Relaxed structures: P212121 GeF2(101) on P63/mmc MoTe2(0001)

2 cells of GeF2(101) on 9 of MoTe2(0001), with [1-1-1] along [11-20]; the film is strained by +4.5% and +1.3% in the plane and −2.8% along its normal. The learned potential PET-MAD placed the film on the substrate, for up to three pairs of terminations. DFT then relaxed up to 6 Å on each side of the interface, with the rest of the substrate held and the rest of the film rigid, and the same atoms of each slab alone.

The interface (80 F, 40 Ge, 36 Mo and 72 Te atoms), relaxed in r2SCAN+rVV10:
228
Lattice="10.6375 0 0 -5.3187 9.2123 0 0 0 60.48" pbc="T T F"
Te 1.768 1.024 7.327
Te 5.314 1.024 7.327
Te 8.86 1.024 7.327
Te -0.005 4.094 7.327
Te 3.541 4.094 7.327
Te 7.087 4.094 7.327
Te -1.778 7.165 7.327
Te 1.768 7.165 7.327
Te 5.314 7.165 7.327
Mo -0.007 2.048 9.116
Mo 3.539 2.048 9.116
Mo 7.085 2.048 9.116
Mo -1.78 5.119 9.116
Mo 1.766 5.119 9.116
Mo 5.312 5.119 9.116
Mo -3.553 8.19 9.116
Mo -0.007 8.19 9.116
Mo 3.539 8.19 9.116
Te 1.767 1.024 10.91
Te 5.313 1.024 10.91
Te 8.859 1.024 10.91
Te -0.006 4.094 10.91
Te 3.54 4.094 10.91
Te 7.086 4.094 10.91
Te -1.779 7.165 10.91
Te 1.767 7.165 10.91
Te 5.313 7.165 10.91
Te 0 2.047 14.388
Te 3.546 2.047 14.388
Te 7.092 2.047 14.388
Te -1.773 5.118 14.388
Te 1.773 5.118 14.388
Te 5.319 5.118 14.388
Te -3.546 8.189 14.388
Te 0 8.189 14.388
Te 3.546 8.189 14.388
Mo 1.773 1.024 16.183
Mo 5.319 1.024 16.183
Mo 8.865 1.024 16.183
Mo 0 4.094 16.183
Mo 3.546 4.094 16.183
Mo 7.092 4.094 16.183
Mo -1.773 7.165 16.183
Mo 1.773 7.165 16.183
Mo 5.319 7.165 16.183
Te 0 2.047 17.979
Te 3.546 2.047 17.979
Te 7.092 2.047 17.979
Te -1.773 5.118 17.979
Te 1.773 5.118 17.979
Te 5.319 5.118 17.979
Te -3.546 8.189 17.979
Te 0 8.189 17.979
Te 3.546 8.189 17.979
Te 1.773 1.024 21.508
Te 5.319 1.024 21.508
Te 8.865 1.024 21.508
Te 0 4.094 21.508
Te 3.546 4.094 21.508
Te 7.092 4.094 21.508
Te -1.773 7.165 21.508
Te 1.773 7.165 21.508
Te 5.319 7.165 21.508
Mo 0 2.047 23.303
Mo 3.546 2.047 23.303
Mo 7.092 2.047 23.303
Mo -1.773 5.118 23.303
Mo 1.773 5.118 23.303
Mo 5.319 5.118 23.303
Mo -3.546 8.189 23.303
Mo 0 8.189 23.303
Mo 3.546 8.189 23.303
Te 1.773 1.024 25.099
Te 5.319 1.024 25.099
Te 8.865 1.024 25.099
Te 0 4.094 25.099
Te 3.546 4.094 25.099
Te 7.092 4.094 25.099
Te -1.773 7.165 25.099
Te 1.773 7.165 25.099
Te 5.319 7.165 25.099
Te 0.006 2.045 28.592
Te 3.553 2.052 28.59
Te 7.099 2.062 28.586
Te -1.766 5.125 28.6
Te 1.788 5.111 28.59
Te 5.331 5.117 28.61
Te -3.531 8.182 28.602
Te 0.012 8.19 28.601
Te 3.57 8.181 28.582
Mo 1.787 1.02 30.384
Mo 5.334 1.044 30.38
Mo 8.856 1.012 30.373
Mo 0.007 4.101 30.383
Mo 3.555 4.09 30.397
Mo 7.107 4.096 30.402
Mo -1.762 7.162 30.403
Mo 1.808 7.161 30.374
Mo 5.331 7.166 30.4
Te -0.015 2.034 32.144
Te 0.043 8.2 32.143
Te 3.556 2.041 32.183
Te 7.105 2.046 32.19
Te -1.754 5.114 32.202
Te 1.781 5.125 32.175
Te 5.327 5.115 32.199
Te -3.536 8.197 32.196
Te 3.559 8.192 32.188
Ge 1.519 3.131 35.24
Ge -1.33 7.672 35.22
F 9.747 1.315 35.322
F 7.069 5.87 35.312
F 2.809 4.297 35.736
F -0.11 8.944 35.655
Ge 5.375 2.281 35.969
Ge 2.729 6.893 35.961
F 7.222 1.897 36.111
F 4.58 6.528 36.07
F 0.301 3.918 36.469
F -2.536 8.424 36.508
F 2.179 1.862 36.599
F -0.515 6.51 36.605
F 3.058 8.705 36.747
F 5.711 4.098 36.78
Ge 9.032 1.319 36.948
Ge 6.359 5.916 36.943
F -2.099 4.563 37.5
F -4.816 9.197 37.538
F 5.08 1.696 37.672
F 2.465 6.313 37.667
Ge 2.173 0.494 38.002
Ge -0.461 5.138 37.994
Ge 3.28 4.264 38.908
Ge 0.608 8.871 38.907
F 0.832 2.326 39.089
F -1.837 6.926 39.086
F 7.202 0.847 39.429
F 4.56 5.447 39.428
Ge 7.148 3.325 39.834
Ge 4.481 7.93 39.829
F -1.626 3.045 40.063
F -4.287 7.65 40.054
F 4.758 0.316 40.245
F 2.112 4.923 40.255
F 4.092 2.974 40.381
F 1.432 7.58 40.381
F 10.154 0.631 40.652
F 7.494 5.237 40.652
Ge 0.254 2.384 40.818
Ge -2.406 6.99 40.818
F 2.363 1.191 41.13
F -0.296 5.797 41.13
F 6.828 2.774 41.553
F 4.169 7.381 41.553
Ge 4.025 1.649 41.728
Ge 1.366 6.255 41.728
Ge 7.787 0.752 42.653
Ge 5.128 5.358 42.653
F 2.661 3.378 42.817
F 0.001 7.985 42.817
F 9.131 1.875 43.172
F 6.472 6.481 43.172
Ge -1.638 4.41 43.571
Ge -4.297 9.016 43.571
F 0.216 4.069 43.774
F -2.443 8.675 43.774
F 6.673 1.427 44.028
F 4.014 6.033 44.028
F 5.968 4.058 44.132
F 3.309 8.664 44.132
F 1.393 1.715 44.403
F -1.266 6.321 44.403
Ge 2.13 3.467 44.568
Ge -0.529 8.073 44.568
F 4.24 2.274 44.881
F 1.581 6.88 44.881
F -1.932 3.858 45.304
F -4.592 8.464 45.304
Ge 5.902 2.732 45.479
Ge 3.243 7.338 45.479
Ge -0.973 1.835 46.404
Ge -3.633 6.442 46.404
F 4.537 4.462 46.568
F 1.878 9.068 46.568
F 0.37 2.958 46.923
F -2.289 7.565 46.923
Ge 2.898 0.887 47.322
Ge 0.239 5.493 47.322
F 4.753 0.546 47.525
F 2.093 5.152 47.525
F 8.55 2.51 47.779
F 5.891 7.116 47.779
F -0.133 0.535 47.882
F -2.792 5.141 47.882
F 3.283 2.77 48.126
F 0.624 7.376 48.126
Ge 3.949 4.551 48.299
Ge 1.29 9.158 48.299
F 6.138 3.309 48.706
F 3.479 7.915 48.706
F 2.61 0.331 49.034
F -0.05 4.937 49.034
Ge 7.806 3.811 49.231
Ge 5.147 8.417 49.231
Ge 0.876 2.854 50.258
Ge -1.784 7.46 50.258
F 9.093 1.054 50.587
F 2.236 3.969 50.628
F 6.433 5.66 50.587
F -0.423 8.575 50.628
Ge 4.733 1.954 51.193
Ge 2.074 6.56 51.193
F 6.656 1.607 51.376
F 3.996 6.213 51.376
F -0.178 3.678 51.708
F -2.837 8.284 51.708
F 1.619 1.652 51.777
F -1.041 6.258 51.777
F 5.144 3.808 51.96
F 2.485 8.414 51.96
Ge 8.341 1.001 52.233
Ge 5.682 5.607 52.233
F 8.04 4.289 52.613
F 5.381 8.895 52.613
F 4.424 1.343 52.828
F 1.765 5.949 52.828
Ge 1.71 0.251 53.071
Ge -0.949 4.857 53.071

The strained slab of P212121 GeF2(101) alone (80 F and 40 Ge atoms), relaxed in r2SCAN+rVV10:
120
Lattice="10.6375 0 0 -5.3187 9.2123 0 0 0 32" pbc="T T F"
Ge 1.404 3.086 7.021
Ge -1.252 7.705 7.026
F 9.796 1.312 7.293
F 7.134 5.92 7.304
F 2.706 4.239 7.5
F 0.055 8.857 7.494
Ge 5.444 2.3 7.868
Ge 2.779 6.901 7.871
F 7.271 1.891 8.104
F 4.606 6.493 8.11
F 0.243 3.865 8.316
F -2.425 8.477 8.314
F 2.062 1.845 8.39
F -0.596 6.456 8.387
F 5.749 4.076 8.708
F 3.088 8.682 8.699
Ge 9.079 1.304 8.914
Ge 6.416 5.913 8.925
F -2.078 4.502 9.438
F -4.738 9.109 9.445
F 5.05 1.685 9.533
F 2.386 6.281 9.534
Ge 2.232 0.51 9.826
Ge -0.427 5.117 9.817
Ge 3.273 4.234 10.845
Ge 0.618 8.848 10.846
F 0.837 2.327 11.022
F -1.814 6.933 11.025
F 7.208 0.836 11.337
F 4.542 5.434 11.343
Ge 7.164 3.327 11.768
Ge 4.506 7.933 11.768
F -1.611 3.047 12.004
F -4.268 7.658 11.999
F 4.769 0.308 12.176
F 2.112 4.91 12.18
F 4.102 2.962 12.317
F 1.443 7.569 12.317
F 10.164 0.619 12.588
F 7.505 5.225 12.588
Ge 0.264 2.372 12.753
Ge -2.395 6.978 12.753
F 2.374 1.179 13.066
F -0.286 5.785 13.066
F 6.839 2.762 13.488
F 4.18 7.369 13.488
Ge 4.036 1.637 13.664
Ge 1.376 6.243 13.664
Ge 7.798 0.74 14.589
Ge 5.138 5.346 14.589
F 2.671 3.366 14.753
F 0.012 7.973 14.753
F 9.142 1.863 15.108
F 6.482 6.469 15.108
Ge -1.627 4.398 15.506
Ge -4.287 9.004 15.506
F 0.227 4.056 15.71
F -2.432 8.663 15.71
F 6.684 1.415 15.963
F 4.024 6.021 15.963
F 5.979 4.046 16.067
F 3.32 8.652 16.067
F 1.403 1.703 16.338
F -1.256 6.309 16.338
Ge 2.141 3.455 16.504
Ge -0.518 8.061 16.504
F 4.25 2.262 16.817
F 1.591 6.868 16.817
F -1.922 3.846 17.239
F -4.581 8.452 17.239
Ge 5.912 2.72 17.414
Ge 3.253 7.327 17.414
Ge -0.963 1.823 18.339
Ge -3.622 6.43 18.339
F 4.548 4.45 18.503
F 1.889 9.056 18.503
F 0.381 2.946 18.859
F -2.279 7.553 18.859
Ge 2.909 0.875 19.257
Ge 0.25 5.481 19.257
F 4.763 0.534 19.461
F 2.104 5.14 19.461
F 8.561 2.498 19.714
F 5.901 7.104 19.714
F -0.122 0.523 19.818
F -2.782 5.129 19.818
F 3.294 2.758 20.061
F 0.634 7.364 20.061
Ge 3.96 4.54 20.234
Ge 1.301 9.146 20.234
F 6.149 3.297 20.641
F 3.489 7.903 20.641
F 2.62 0.319 20.969
F -0.039 4.925 20.969
Ge 7.817 3.799 21.167
Ge 5.157 8.405 21.167
Ge 0.886 2.842 22.193
Ge -1.773 7.448 22.193
F 9.103 1.042 22.523
F 6.444 5.648 22.523
F 2.247 3.957 22.564
F -0.413 8.563 22.564
Ge 4.744 1.942 23.129
Ge 2.084 6.548 23.129
F 6.666 1.595 23.312
F 4.007 6.201 23.312
F -0.167 3.666 23.644
F -2.826 8.272 23.644
F 1.629 1.64 23.713
F -1.03 6.246 23.713
F 5.154 3.796 23.895
F 2.495 8.402 23.895
Ge 8.352 0.989 24.169
Ge 5.692 5.595 24.169
F 8.051 4.277 24.548
F 5.391 8.883 24.548
F 4.435 1.331 24.763
F 1.775 5.938 24.763
Ge 1.721 0.239 25.007
Ge -0.939 4.845 25.007
